Relaxed structures: Fm-3m NaF(100) on I4/mcm Ba3SiO5(001)

5 cells of NaF(100) on 1 of Ba3SiO5(001), with [031] along [100]; the film is strained by +0.9% and +0.9% in the plane and −0.1% along its normal. The learned potential PET-MAD placed the film on the substrate, for up to three pairs of terminations. DFT then relaxed up to 6 Å on each side of the interface, with the rest of the substrate held and the rest of the film rigid, and the same atoms of each slab alone.

The interface (24 Ba, 40 F, 40 Na, 40 O and 8 Si atoms), relaxed in r2SCAN+rVV10:
152
Lattice="7.2517 0 0 0 7.2517 0 0 0 53.76" pbc="T T F"
O 7.238 7.24 6.535
Ba 6.087 1.927 6.599
Ba 1.157 5.317 6.595
O 0.989 2.771 8.211
O 6.267 4.454 8.195
O 4.512 1.065 8.303
O 2.743 6.19 8.289
Si 0.001 3.621 9.196
Si 3.626 7.249 9.174
Ba 0.002 0.002 9.319
Ba 3.626 3.628 9.268
O 2.65 0.859 10.206
O 6.375 2.658 10.207
O 0.876 4.599 10.194
O 4.601 6.378 10.2
O 0 0 12.008
Ba 4.944 1.318 12.008
Ba 1.318 2.308 12.008
O 3.626 3.626 12.008
Ba 5.934 4.944 12.008
Ba 2.308 5.934 12.008
O 2.697 0.929 13.835
O 6.323 2.697 13.835
O 0.929 4.555 13.835
O 4.555 6.323 13.835
Ba 0 0 14.819
Si 3.626 0 14.819
Si 0 3.626 14.819
Ba 3.626 3.626 14.819
O 4.555 0.929 15.803
O 0.929 2.697 15.803
O 6.323 4.555 15.803
O 2.697 6.323 15.803
O 0 0 17.629
Ba 2.308 1.318 17.629
Ba 5.934 2.308 17.629
O 3.626 3.626 17.629
Ba 1.318 4.944 17.629
Ba 4.944 5.934 17.629
O 4.555 0.929 19.456
O 0.929 2.697 19.456
O 6.323 4.555 19.456
O 2.697 6.323 19.456
Ba 0 0 20.439
Si 3.626 0 20.439
Si 0 3.626 20.439
Ba 3.626 3.626 20.439
O 2.697 0.929 21.423
O 6.323 2.697 21.423
O 0.929 4.555 21.423
O 4.555 6.323 21.423
Ba 4.937 1.324 23.249
O 3.634 3.628 23.19
Ba 2.313 5.933 23.249
Ba 1.31 2.332 23.26
Ba 5.94 4.933 23.269
O 7.246 0.003 23.364
O 2.798 1.031 25.055
O 6.268 2.799 25.055
O 1.023 4.461 25.066
O 4.409 6.22 25.086
Ba 3.648 3.622 25.948
Ba 0.001 0.02 26.001
Si 3.607 0.018 26.067
Si 0.009 3.639 26.088
O 6.391 4.722 26.949
O 4.656 0.812 27.041
O 0.855 2.562 26.984
O 2.569 6.527 27.091
Ba 2.447 1.671 28.617
Ba 4.8 5.656 28.601
O 3.624 3.671 28.791
Na 1.133 5.031 30.985
Na 6.729 2.225 31.127
Na 3.908 3.599 31.065
F 0.338 0.02 31.194
F 1.69 2.771 31.233
F 6.125 4.467 31.172
F 4.598 1.385 31.297
F 3.303 5.882 31.256
Na 2.465 0.663 31.52
Na 5.47 6.598 31.487
F 6.822 2.175 33.499
Na 1.742 2.927 33.512
F 3.934 3.631 33.498
Na 6.123 4.351 33.489
F 1.043 5.096 33.474
Na 0.317 0.008 33.558
Na 4.655 1.487 33.582
Na 3.218 5.774 33.558
F 5.395 6.543 33.635
F 2.485 0.724 33.656
F 0.309 0.011 35.841
F 4.666 1.471 35.85
Na 6.841 2.188 35.821
F 1.757 2.922 35.819
Na 3.937 3.638 35.82
F 6.115 4.355 35.812
Na 1.03 5.09 35.813
F 3.206 5.802 35.841
Na 2.487 0.738 35.869
Na 5.384 6.535 35.861
Na 0.309 0.013 38.119
F 2.485 0.738 38.119
Na 4.66 1.463 38.119
F 6.836 2.188 38.119
Na 1.76 2.914 38.119
F 3.935 3.639 38.119
Na 6.111 4.364 38.119
F 1.035 5.089 38.119
Na 3.21 5.814 38.119
F 5.386 6.54 38.119
F 0.309 0.013 40.39
Na 2.485 0.738 40.39
F 4.66 1.463 40.39
Na 6.836 2.188 40.39
F 1.76 2.914 40.39
Na 3.935 3.639 40.39
F 6.111 4.364 40.39
Na 1.035 5.089 40.39
F 3.21 5.814 40.39
Na 5.386 6.54 40.39
Na 0.309 0.013 42.662
F 2.485 0.738 42.662
Na 4.66 1.463 42.662
F 6.836 2.188 42.662
Na 1.76 2.914 42.662
F 3.935 3.639 42.662
Na 6.111 4.364 42.662
F 1.035 5.089 42.662
Na 3.21 5.814 42.662
F 5.386 6.54 42.662
F 0.316 0.009 44.944
Na 2.491 0.734 44.949
F 4.667 1.459 44.944
Na 6.842 2.185 44.949
F 1.766 2.909 44.944
Na 3.942 3.635 44.949
F 6.117 4.36 44.944
Na 1.041 5.085 44.949
F 3.216 5.81 44.944
Na 5.392 6.536 44.949
Na 0.31 0.014 47.218
Na 4.661 1.464 47.218
Na 1.76 2.915 47.218
Na 6.111 4.365 47.218
Na 3.211 5.815 47.218
F 2.486 0.738 47.252
F 6.837 2.188 47.252
F 3.936 3.639 47.252
F 1.036 5.089 47.252
F 5.387 6.539 47.252

The strained slab of Fm-3m NaF(100) alone (40 F and 40 Na atoms), relaxed in r2SCAN+rVV10:
80
Lattice="7.2517 0 0 0 7.2517 0 0 0 30.24" pbc="T T F"
F 0.312 0.021 7.116
F 4.663 1.472 7.119
Na 6.839 2.196 7.149
F 1.761 2.921 7.12
F 6.113 4.375 7.117
F 3.212 5.823 7.119
Na 2.487 0.746 7.155
Na 3.937 3.648 7.151
Na 1.035 5.097 7.15
Na 5.386 6.549 7.152
Na 0.31 0.023 9.418
F 2.486 0.749 9.426
Na 4.662 1.475 9.422
F 6.837 2.2 9.426
Na 1.761 2.925 9.419
F 3.937 3.65 9.426
Na 6.112 4.373 9.419
F 1.036 5.1 9.425
Na 3.209 5.824 9.42
F 5.388 6.55 9.427
F 0.312 0.024 11.708
Na 2.486 0.75 11.71
F 4.663 1.475 11.708
Na 6.838 2.199 11.709
F 1.763 2.926 11.708
Na 3.937 3.651 11.709
F 6.114 4.375 11.708
Na 1.035 5.1 11.709
F 3.211 5.826 11.708
Na 5.387 6.55 11.71
Na 0.312 0.025 13.992
F 2.488 0.75 13.992
Na 4.664 1.475 13.992
F 6.839 2.2 13.992
Na 1.763 2.925 13.992
F 3.938 3.651 13.992
Na 6.114 4.376 13.992
F 1.038 5.101 13.992
Na 3.213 5.826 13.992
F 5.389 6.551 13.992
F 0.312 0.025 16.263
Na 2.488 0.75 16.263
F 4.664 1.475 16.263
Na 6.839 2.2 16.263
F 1.763 2.925 16.263
Na 3.938 3.651 16.263
F 6.114 4.376 16.263
Na 1.038 5.101 16.263
F 3.213 5.826 16.263
Na 5.389 6.551 16.263
Na 0.312 0.025 18.534
F 2.488 0.75 18.534
Na 4.664 1.475 18.534
F 6.839 2.2 18.534
Na 1.763 2.925 18.534
F 3.938 3.651 18.534
Na 6.114 4.376 18.534
F 1.038 5.101 18.534
Na 3.213 5.826 18.534
F 5.389 6.551 18.534
F 0.319 0.021 20.817
Na 2.494 0.746 20.822
F 4.67 1.471 20.817
Na 6.845 2.197 20.822
F 1.769 2.921 20.817
Na 3.945 3.647 20.822
F 6.12 4.372 20.817
Na 1.044 5.097 20.822
F 3.219 5.822 20.817
Na 5.395 6.548 20.822
Na 0.313 0.026 23.091
F 2.489 0.75 23.124
Na 4.664 1.476 23.091
F 6.84 2.2 23.124
Na 1.763 2.926 23.091
F 3.939 3.651 23.124
Na 6.114 4.377 23.091
F 1.039 5.101 23.124
Na 3.214 5.827 23.091
F 5.39 6.551 23.124
